Relaxed point defects in MnNi3Al4 (Cmmm)

Each is one defect in a periodic cell, named by the atoms that it adds and removes. Nearby atoms may have rearranged, and its site needn't be the most stable one. Unless it was free, the lattice is the bulk crystal's, which may come from another functional.

One Mn vacancy (Al48Mn11Ni36, net moment 3.4 μB), relaxed in r2SCAN:
95
Lattice="-9.287 -5.6585 0 18.574 0 0 0 0 11.2232" pbc="T T T"
Ni -3.022 -2.932 0.006
Ni 3.022 -2.932 0.006
Ni 6.265 -2.727 0.006
Ni 12.309 -2.727 0.006
Mn 6.196 0 0.021
Mn 12.378 0 0.021
Al 7.72 -4.261 1.366
Al 10.854 -4.261 1.366
Al -4.758 -4.199 1.392
Al -1.428 -4.212 1.419
Al 1.428 -4.212 1.419
Al 4.758 -4.199 1.392
Al 4.529 -1.459 1.392
Al 14.045 -1.459 1.392
Al -1.567 -1.398 1.366
Al 1.567 -1.398 1.366
Al 7.859 -1.447 1.419
Al 10.715 -1.447 1.419
Ni 9.287 -2.992 2.816
Ni -3.082 -2.942 2.778
Ni 3.082 -2.942 2.778
Ni 0 -2.666 2.816
Ni 6.205 -2.717 2.778
Ni 12.369 -2.717 2.778
Ni 3.069 0 2.774
Mn 6.196 0 2.774
Ni 9.287 0 2.829
Mn 12.378 0 2.774
Ni 15.505 0 2.774
Mn 0 0 2.91
Al -4.756 -4.205 4.184
Al -1.438 -4.195 4.209
Al 1.438 -4.195 4.209
Al 4.756 -4.205 4.184
Al 7.594 -4.198 4.215
Al 10.98 -4.198 4.215
Al -1.693 -1.461 4.215
Al 1.693 -1.461 4.215
Al 4.531 -1.453 4.184
Al 7.849 -1.464 4.209
Al 10.725 -1.464 4.209
Al 14.043 -1.453 4.184
Ni -3.124 -2.966 5.613
Ni 3.124 -2.966 5.613
Ni 9.287 -2.979 5.615
Ni 0 -2.68 5.615
Ni 6.163 -2.692 5.613
Ni 12.411 -2.692 5.613
Mn 0 0 5.626
Ni 3.121 0 5.598
Mn 6.182 0 5.635
Ni 9.287 0 5.596
Mn 12.392 0 5.635
Ni 15.453 0 5.598
Al -4.765 -4.213 7.032
Al -1.434 -4.206 7.008
Al 1.434 -4.206 7.008
Al 4.765 -4.213 7.032
Al 7.597 -4.206 7.008
Al 10.977 -4.206 7.008
Al -1.69 -1.452 7.008
Al 1.69 -1.452 7.008
Al 7.853 -1.453 7.008
Al 10.721 -1.453 7.008
Al 4.523 -1.446 7.032
Al 14.052 -1.446 7.032
Mn 0 0 8.307
Ni -3.088 -2.952 8.434
Ni 3.088 -2.952 8.434
Ni 9.287 -2.98 8.401
Ni 0 -2.678 8.401
Ni 6.199 -2.706 8.434
Ni 12.375 -2.706 8.434
Mn 6.19 0 8.395
Ni 9.287 0 8.411
Mn 12.384 0 8.395
Ni 3.069 0 8.464
Ni 15.505 0 8.464
Al -4.759 -4.19 9.835
Al -1.432 -4.206 9.804
Al 1.432 -4.206 9.804
Al 4.759 -4.19 9.835
Al 7.71 -4.244 9.849
Al 10.864 -4.244 9.849
Al 4.528 -1.468 9.835
Al 7.855 -1.453 9.804
Al 10.719 -1.453 9.804
Al 14.046 -1.468 9.835
Al -1.577 -1.414 9.849
Al 1.577 -1.414 9.849
Ni 9.287 -2.862 11.219
Ni 0 -2.796 11.219
Ni 3.113 0 11.217
Ni 9.287 0 11.215
Ni 15.461 0 11.217
